Relaxed structures: amorphous Sn77Zn10Al8Ga5 oxide

A learned potential made each cell by melting and quenching, and DFT then relaxed it at 0 K.

A cell of the glass, with its volume free (Al3GaO64Sn27Zn4), relaxed in r2SCAN+rVV10:
99
Lattice="10.7761 0 0 0 10.7761 0 0 0 10.7761" pbc="T T T"
O 6.699 3.342 0.238
O 4.982 8.582 0.407
O 1.158 4.055 0.501
Sn 10.224 5.236 0.569
O 4.138 2.055 0.691
O 9.533 3.218 0.714
Zn 6.701 5.36 0.811
Sn 3.854 6.96 0.832
O 7.072 0.811 0.895
O 0.782 1.278 1.142
Zn 2.318 2.517 1.094
Sn 0.705 10.034 1.138
O 2.708 10.231 1.129
Sn 8.214 9.905 1.19
O 8.526 6.012 1.383
O 9.928 8.77 1.541
Sn 5.805 2.213 1.698
O 2.886 5.524 1.959
O 5.505 6.553 1.988
Sn 10.223 2.147 2.341
O 0.197 6.236 2.33
O 5.63 4.031 2.496
O 2.734 7.851 2.494
O 7.553 8.519 2.478
O 9.29 0.327 2.592
Sn 9.229 7.239 2.886
Al 5.924 8.011 2.879
O 2.387 3.139 3
O 5.056 9.507 3.098
O 8.958 3.364 3.218
Al 1.812 6.485 3.189
O 1.037 9.823 3.17
Sn 3.923 4.414 3.308
Sn 3.067 9.64 3.264
O 6.47 1.611 3.51
O 3.484 0.673 3.986
O 0.413 1.554 4.05
Zn 5.448 0.243 4.356
O 8.583 6.107 4.408
Sn 10.27 10.474 4.352
O 3.022 5.705 4.513
O 9.511 8.56 4.507
Sn 7.833 2.678 4.62
O 5.935 7.422 4.616
Sn 2.253 2.104 4.73
O 0.966 6.837 4.832
O 4.043 3.152 5.047
O 6.475 4.16 5.234
O 8.873 0.813 5.271
O 3.235 8.891 5.341
Sn 7.011 6.016 5.561
O 5.82 10.034 5.905
O 0.432 9.752 6.012
O 1.486 3.43 6.067
Sn 1.788 5.382 6.126
O 9.17 3.376 6.229
Sn 10.528 7.801 6.171
O 6.893 1.873 6.269
Sn 4.982 8.212 6.273
O 2.111 0.982 6.434
Sn 5.284 3.02 6.576
O 5.241 6.288 6.909
O 10.74 5.887 6.965
Sn 2.3 9.799 6.964
Sn 8.764 1.596 7.125
O 7.983 5.933 7.283
O 4.664 1.382 7.527
O 1.44 8.013 7.511
O 2.865 5.43 7.819
O 6.547 8.496 7.782
Sn 9.469 4.592 7.872
O 9.396 8.275 7.857
O 4.07 9.214 7.878
Sn 5.874 10.521 7.857
O 10.403 0.795 8.035
Sn 1.407 1.836 8.121
O 7.825 0.229 8.283
O 5.256 3.873 8.333
O 0.389 3.61 8.552
Al 4.841 5.574 8.611
O 8.412 2.902 8.666
Sn 7.696 7.227 8.907
O 2.228 10.772 8.851
Sn 9.449 9.942 9.012
O 2.707 2.754 9.301
Ga 1.149 7.807 9.305
Zn 4.592 2.195 9.47
Sn 2.014 4.655 9.548
O 9.024 5.601 9.591
O 5.255 0.229 9.719
O 6.201 6.186 9.699
O 0.724 6.189 9.979
O 0.304 9.299 10.009
O 3.808 5.483 10.142
O 2.699 8.032 10.214
O 8.118 8.829 10.161
Sn 3.733 9.792 10.181
Sn 8.202 2.144 10.473
O 9.322 0.413 10.631

A cell of the glass, with its volume free (Al3Ga3O66Sn27Zn3), relaxed in r2SCAN+rVV10:
102
Lattice="10.8406 0 0 0 10.8406 0 0 0 10.8406" pbc="T T T"
Sn 0.437 5.57 0.061
O 6.385 2.26 0.224
O 1.504 7.467 0.418
O 7.365 10.422 0.445
Sn 9.27 0.131 0.541
O 6.481 4.757 0.567
Sn 8.15 6.074 0.614
Al 1.976 0.309 0.672
Sn 5.558 0.474 0.737
Sn 4.433 4.886 0.714
O 4.617 6.836 0.917
O 4.788 9.479 0.998
O 9.995 6.812 1.096
O 0.319 0.884 1.221
Zn 3.186 8.128 1.22
O 3.501 1.01 1.283
O 8.85 2.059 1.294
Al 7.421 3.262 1.29
Ga 0.087 8.448 1.48
Sn 6.104 8.141 1.611
O 0.509 4.407 1.752
O 8.605 4.559 1.905
O 1.845 9.594 1.876
Sn 10.612 2.564 2.169
O 9.621 9.717 2.16
O 3.791 3.838 2.305
O 7.331 6.768 2.414
O 5.528 1.002 2.847
O 2.767 6.373 2.836
O 6.776 3.462 2.949
O 1.672 2.554 3.018
O 6.942 9.524 2.998
Sn 3.555 1.811 3.11
Sn 1.953 4.59 3.258
Al 7.36 5.185 3.259
O 0.512 7.909 3.358
O 4.795 8.229 3.393
Ga 8.639 9.452 3.634
Sn 1.919 9.374 3.903
O 3.446 10.733 4.041
O 9.989 2.383 4.092
Sn 5.423 10.129 4.163
Ga 6.32 2.334 4.269
O 5.889 5.508 4.331
Sn 4.088 6.568 4.345
O 0.264 5.029 4.488
O 0.468 10.495 4.525
O 8.554 5.558 4.607
Sn 10.205 6.903 4.644
O 4.519 2.475 4.793
O 7.062 0.708 4.877
O 8.841 8.29 4.925
O 3.047 4.831 4.99
O 2.745 8.06 5.228
Sn 9.479 3.939 5.323
O 1.934 2.116 5.488
O 7.347 3.417 5.628
Sn 0.221 1.155 5.742
O 5.399 9.477 6.037
Sn 3.334 3.26 6.345
Sn 6.265 5.173 6.299
O 4.737 6.629 6.294
O 9.42 10.789 6.398
O 9.502 2.315 6.515
O 10.692 6.923 6.565
Sn 7.736 1.281 6.701
Sn 3.851 8.302 6.976
O 5.759 1.481 7.191
O 5.089 3.978 7.34
O 9.86 4.513 7.301
Zn 1.448 6.089 7.332
O 3.392 10.28 7.407
O 2.194 4.405 7.641
O 7.365 6.165 7.593
O 0.61 1.616 7.759
Sn 5.43 10.477 7.935
O 0.635 9.741 8.035
O 7.467 10.545 8.032
O 3.325 2.11 8.05
Sn 9.365 6.3 8.085
O 2.506 7.52 8.182
Sn 9.465 10.007 8.244
O 7.767 2.67 8.417
Sn 2.103 0.475 8.519
O 8.778 8.176 8.471
O 5.2 8.577 8.52
Sn 9.851 2.794 8.594
Zn 6.865 7.768 8.843
Sn 5.754 2.581 8.991
O 0.31 6.592 9.11
Sn 2.378 3.433 9.411
O 9.573 0.853 9.462
Sn 1.215 8.427 9.478
O 5.033 0.693 9.601
O 0.306 3.723 9.815
O 4.377 3.68 9.936
O 9.033 5.281 9.851
O 2.332 9.998 10.126
O 1.938 1.623 10.177
O 10.428 9.341 10.58
O 2.43 4.986 10.734
O 7.148 7.641 10.754

A cell of the glass, with its volume free (Al3GaO66Sn28Zn4), relaxed in r2SCAN+rVV10:
102
Lattice="10.8872 0 0 0 10.8872 0 0 0 10.8872" pbc="T T T"
O 5.453 0.529 0.1
Sn 10.207 4.439 0.507
Sn 2.072 7.062 0.492
O 1.103 3.228 0.627
O 3.308 5.333 0.617
O 3.672 8.484 0.564
O 4.296 2.549 1.042
O 9.086 2.851 1.088
O 8.046 7.612 1.167
O 9.898 9.279 1.391
Sn 7.733 9.668 1.503
Zn 0.716 1.496 1.574
Sn 3.131 3.781 1.95
Zn 5.365 1.134 2.01
O 1.051 7.685 2.068
Al 4.387 9.021 2.097
O 7.252 0.644 2.181
O 10.004 5.442 2.225
O 3.966 10.654 2.448
O 1.792 5.124 2.52
Sn 9.767 7.438 2.452
O 6.087 8.801 2.547
O 10.169 0.777 2.584
Sn 8.588 2.024 2.829
O 1.992 2.334 3.06
O 3.438 7.992 3.144
O 4.397 4.563 3.428
O 8.542 9.23 3.391
O 1.447 10.338 3.362
Al 1.776 8.602 3.503
O 7.393 3.485 3.587
O 8.131 6.646 3.601
O 4.73 1.834 3.775
Sn 2.975 0.742 3.888
O 10.026 3.306 4.026
Sn 0.832 4.459 4.018
Zn 3.889 6.328 4.01
O 0.001 8.313 4.163
Sn 10.2 10.368 4.152
Sn 7.007 8.251 4.363
O 8.684 1.03 4.571
Sn 8.504 4.945 4.643
Sn 5.548 3.377 4.656
O 10.465 5.79 4.891
O 2.323 5.723 5.101
O 6.524 5.077 5.308
O 5.141 7.445 5.335
O 6.171 9.884 5.32
O 2.281 8.46 5.377
O 0.353 0.587 5.518
O 3.445 0.091 5.684
O 1.247 3.472 5.739
Sn 0.815 7.129 5.822
O 9.072 9.77 5.915
Sn 10.361 2.461 5.97
O 7.771 7.371 6.049
Sn 4.19 9.212 6.015
Sn 7.59 0.362 6.106
O 6.53 2.096 6.09
O 4.329 3.432 6.385
O 9.002 3.91 6.387
Sn 2.679 4.588 6.831
Sn 6.141 6.288 6.888
O 9.138 1.331 7.115
O 10.676 8.088 7.21
Ga 10.699 0.221 7.304
O 1.363 6.068 7.455
Sn 8.672 8.518 7.546
O 4.296 5.778 7.616
O 0.721 1.79 7.731
O 7.336 10.124 7.811
Sn 5.857 2.811 7.856
O 6.753 4.661 7.95
O 9.475 5.928 8.034
O 4.447 9.047 7.958
O 6.946 7.441 8.358
O 5.211 1.049 8.545
Sn 8.658 4.186 8.483
O 10.007 10.05 8.51
O 2.405 3.988 8.759
Sn 0.119 6.879 8.878
O 7.647 2.445 9.034
O 4.904 3.36 9.55
O 10.251 3.394 9.54
O 2.964 6.904 9.517
Sn 6.584 10.799 9.504
Sn 1.24 2.394 9.558
Sn 3.992 5.111 9.622
O 9.194 8.015 9.58
Sn 4.59 8.133 9.681
O 2.73 1.255 10
O 0.96 8.402 10.073
O 5.531 6.383 10.244
Zn 9.021 1.735 10.343
Al 4.356 1.751 10.272
Sn 7.528 6.926 10.257
O 8.443 5.14 10.409
O 6.327 8.954 10.414
Sn 10.376 9.752 10.415
O 0.03 0.828 10.616
O 0.513 5.892 10.598
O 8.318 10.708 10.631

A cell of the glass, with its volume free (Al2Ga2O63Sn27Zn3), relaxed in r2SCAN+rVV10:
97
Lattice="10.6508 0 0 0 10.6508 0 0 0 10.6508" pbc="T T T"
O 7.877 10.437 0.011
O 4.954 5.97 0.205
O 8.706 7.796 0.24
Sn 1.499 8.284 0.352
Zn 10.498 2.404 0.677
O 0.059 4.34 0.788
O 2.635 6.631 0.765
Sn 9.368 5.896 0.891
O 8.392 2.575 1.006
Sn 6.103 4.467 0.968
O 2.843 9.708 1.023
Sn 3.297 2.322 1.271
Sn 9.233 9.439 1.291
O 1.456 1.614 1.356
O 5.237 2.812 1.738
O 7.737 5.207 1.811
Al 4.125 6.501 1.908
O 9.706 0.559 2.084
O 4.781 8.105 2.117
O 0.478 8.556 2.081
O 2.804 4.066 2.166
O 5.343 5.379 2.697
O 6.643 0.663 2.822
O 10.209 6.167 2.82
O 8.007 8.83 2.823
O 3.81 0.94 2.863
Sn 8.33 1.798 2.928
Sn 3.77 9.544 2.89
Zn 0.727 1.543 3.081
O 2.877 6.441 3.328
O 9.851 2.951 3.44
Sn 5.331 2.017 3.728
O 6.996 3.243 3.734
Sn 1.108 7.462 3.688
Al 6.646 5.037 3.877
Zn 8.645 7.428 3.987
Sn 2.717 4.553 4.074
Sn 6.958 9.902 4.284
Sn 9.94 4.67 4.383
O 2.497 8.88 4.357
O 0.8 0.347 4.531
O 1.572 2.959 4.504
O 8.207 5.616 4.48
O 5 9.413 4.576
O 8.643 0.291 4.715
O 4.373 3.477 4.735
O 10.269 8.221 4.799
O 0.942 5.759 4.901
O 6.191 1.027 5.355
O 5.762 5.761 5.35
O 7.478 8.381 5.472
O 3.605 0.852 5.667
Sn 10.136 9.981 5.693
Sn 1.762 1.484 5.862
O 2.948 5.131 6.118
Sn 3.546 9.496 6.175
O 10.282 4.174 6.335
Sn 4.748 4.43 6.561
Sn 6.439 7.202 6.66
O 1.597 9.925 6.834
O 10.478 1.105 6.887
O 6.467 3.411 6.855
Sn 1.209 5.494 7.123
O 4.499 7.865 7.087
Sn 5.568 1.421 7.171
O 8.077 6.064 7.178
O 1.727 2.704 7.48
O 0.188 7.116 7.492
O 9.594 9.394 7.658
O 4.258 2.806 7.762
O 4.467 10.461 7.836
Sn 10.356 2.876 7.898
O 5.52 5.729 8.085
O 7.322 8.157 8.35
O 8.46 2.956 8.357
Sn 7.326 4.589 8.353
O 6.837 0.675 8.564
Sn 9.203 7.292 8.613
Sn 0.376 10.474 8.579
O 2.694 5.788 8.703
O 0.449 4.518 8.766
Ga 2.932 2.286 8.918
O 2.089 0.621 9.186
Sn 4.225 7.023 9.194
O 2.68 8.466 9.294
Ga 6.838 9.553 9.402
O 10.095 1.513 9.528
O 8.525 5.601 9.654
Sn 3.711 10.161 9.811
Sn 7.898 1.755 9.933
O 6.506 3.48 9.896
O 5.225 8.796 9.926
O 4.228 1.365 10.302
O 2.753 3.488 10.28
O 0.292 6.744 10.326
O 0.069 9.538 10.318
Sn 1.612 5.123 10.394

A cell of the glass, with its volume free (Al3GaO64Sn27Zn4), relaxed in r2SCAN+rVV10:
99
Lattice="10.6978 0 0 0 10.6978 0 0 0 10.6978" pbc="T T T"
O 10.184 9.356 0.414
O 4.065 3.103 0.494
O 4.823 8.28 0.46
O 6.973 10.483 0.494
Zn 8.862 3.161 0.599
Zn 8.327 9.176 0.821
O 7.577 7.366 0.899
Sn 2.606 1.445 1.006
O 2.148 8.589 1.195
O 4.553 0.572 1.427
O 4.849 5.881 1.409
O 2.364 5.088 1.47
Zn 3.477 7.421 1.699
Sn 6.49 1.281 1.776
O 0.196 3.118 1.904
O 8.87 4.824 2
Sn 0.333 5.11 2.06
O 10.356 7.006 2.061
Sn 0.485 8.971 2.083
O 1.022 0.464 2.163
O 8.446 2.028 2.24
Sn 4.17 4.14 2.216
O 6.003 3.132 2.452
O 2.956 2.487 2.743
Sn 8.389 6.877 2.696
O 9.103 9.172 2.708
Sn 10.354 1.759 3.244
Sn 7.739 3.72 3.377
O 6.685 0.353 3.555
O 7.052 5.586 3.568
O 3.82 7.539 3.603
O 6.853 8.102 3.665
O 4.499 4.861 4.029
O 0.8 5.299 4.021
O 1.069 8.528 4.075
Ga 2.819 1.402 4.244
O 3.724 10.434 4.188
Sn 5.51 6.727 4.345
O 9.328 3.177 4.542
O 9.467 0.436 4.576
O 9.146 7.265 4.599
Sn 8.321 9.337 4.561
O 1.086 1.574 4.749
Sn 2.901 8.722 4.99
Sn 5.49 0.401 5.128
O 6.814 2.97 5.114
Sn 0.337 6.831 5.136
O 4.326 2.058 5.168
Sn 5.05 3.84 5.745
O 6.869 9.834 5.882
O 4.569 7.85 5.973
Sn 0.16 0.271 6.116
O 5.894 5.648 6.05
O 9.738 9.245 6.192
O 1.947 10.1 6.241
O 1.972 7.391 6.337
Sn 8.415 2.725 6.367
O 3.289 4.601 6.383
O 4.637 10.481 6.868
O 10.156 1.932 7.025
O 7.376 7.542 6.959
O 10.367 6.45 7.067
O 8.546 4.532 7.19
Sn 5.731 8.742 7.339
O 7.464 1.364 7.418
O 2.512 1.895 7.35
Zn 3.795 6.216 7.41
Al 2.549 3.573 7.545
O 5.896 3.696 7.662
Sn 9.17 8.023 7.736
Sn 6.925 5.598 7.84
Sn 2.901 0.1 7.985
O 0.948 3.983 8.195
Al 1.82 7.812 8.181
O 3.229 8.871 8.406
O 0.771 0.252 8.455
O 5.395 6.884 8.552
Sn 10.01 5.183 8.685
O 0.277 8.446 8.685
O 8.702 9.64 8.813
O 3.592 4.013 8.932
O 2.401 6.313 8.883
Sn 0.12 2.144 8.987
O 8.523 6.499 9.022
O 6.187 9.506 9.074
Sn 7.472 0.614 9.256
O 5.292 1.145 9.256
O 9.371 3.476 9.489
Al 10.334 9.973 9.514
Sn 5.389 3.15 9.598
O 6.469 4.927 9.867
O 9.485 0.95 9.952
O 2.938 0.191 10.102
Sn 2.168 4.703 10.169
O 1.558 2.607 10.368
O 0.307 5.358 10.523
Sn 4.803 10.112 10.463
O 7.045 2.339 10.637
Sn 5.942 6.716 10.65

A cell of the glass, with its volume free (Al3Ga3O66Sn27Zn3), relaxed in r2SCAN+rVV10:
102
Lattice="10.8227 0 0 0 10.8227 0 0 0 10.8227" pbc="T T T"
O 2.05 0.034 0.252
O 6.908 3.378 0.401
O 4.098 4.808 0.527
Sn 0.457 1.148 0.849
Sn 10.069 5.917 0.835
Sn 4.184 6.838 0.799
O 1.095 5.139 0.905
O 0.856 8.112 0.896
O 3.588 8.773 1.052
Sn 5.003 10.336 1.111
O 6.784 9.347 1.178
O 4.473 1.641 1.444
Sn 5.214 3.474 1.478
O 6.136 6.701 1.496
O 10.142 2.657 1.765
O 8.739 5.132 2.015
O 7.621 1.302 2.21
O 10.336 10.721 2.197
Sn 8.303 3.211 2.313
Zn 0.877 3.668 2.299
O 1.639 1.625 2.504
O 3.09 6.42 2.461
Sn 1.57 7.716 2.653
Sn 8.356 10.419 2.835
O 10.678 6.676 2.883
O 8.435 8.383 2.928
O 6.451 3.866 2.964
O 4.377 10.463 2.972
O 3.861 3.538 3.146
Ga 6.74 7.514 3.06
Sn 3.596 1.523 3.338
O 1.441 4.36 3.945
O 1.223 9.146 3.938
Sn 0.522 0.309 4.009
O 5.471 8.353 4.039
O 7.644 6.244 4.086
Sn 3.213 5.224 4.224
Sn 9.362 7.224 4.336
O 7.027 10.331 4.384
O 8.359 3.483 4.532
Al 5.237 10.106 4.523
O 2.388 0.629 4.642
O 9.57 10.327 4.618
O 5.045 5.893 4.677
O 2.842 7.24 4.836
O 0.027 2.098 4.875
Sn 6.667 4.638 4.88
O 4.934 1.027 4.966
Al 4.552 7.624 5.347
Ga 1.36 3.384 5.57
O 0.068 7.193 5.601
Ga 1.596 8.374 5.737
O 3.983 9.432 5.775
O 5.362 3.399 5.871
O 8.156 8.056 5.921
Sn 8.179 10.089 6.113
Sn 9.383 2.821 6.156
O 10.688 4.395 6.232
O 2.732 4.78 6.165
O 8.038 1.348 6.277
O 1.101 10.066 6.398
O 2.618 2.363 6.48
Sn 2.921 0.31 6.577
Sn 6.072 1.593 6.638
O 7.5 5.17 6.626
O 5.32 7.358 7
O 6.408 10.351 7.026
Sn 0.404 6.013 7.271
O 1.933 7.316 7.398
O 10.783 1.949 7.497
Sn 3.982 3.584 7.459
Sn 7.403 6.914 7.484
O 4.446 1.025 7.67
O 9.362 9.852 7.74
O 8.794 3.286 8.11
O 9.599 6.855 8.079
Sn 0.181 0.049 8.21
O 6.02 2.978 8.292
O 2.079 0.448 8.445
Sn 3.803 7.178 8.39
Zn 5.198 10.044 8.481
O 3.926 5.247 8.58
O 0.917 4.704 8.736
O 3.4 9.088 8.766
O 7.628 8.447 8.89
Al 9.495 8.386 8.998
O 3.373 3.007 9.317
Sn 10.498 3.058 9.255
O 7.051 5.929 9.308
O 0.295 9.098 9.311
Sn 7.406 3.985 9.361
Zn 3.277 1.174 9.801
O 10.188 1.049 9.935
O 5.185 7.594 10.01
O 4.967 0.152 10.125
Sn 2.389 4.565 10.153
O 2.659 6.795 10.17
O 9.362 4.415 10.288
Sn 2.043 8.973 10.356
O 1.199 2.795 10.611
Sn 7.085 7.611 10.674
O 9.127 7.506 10.763
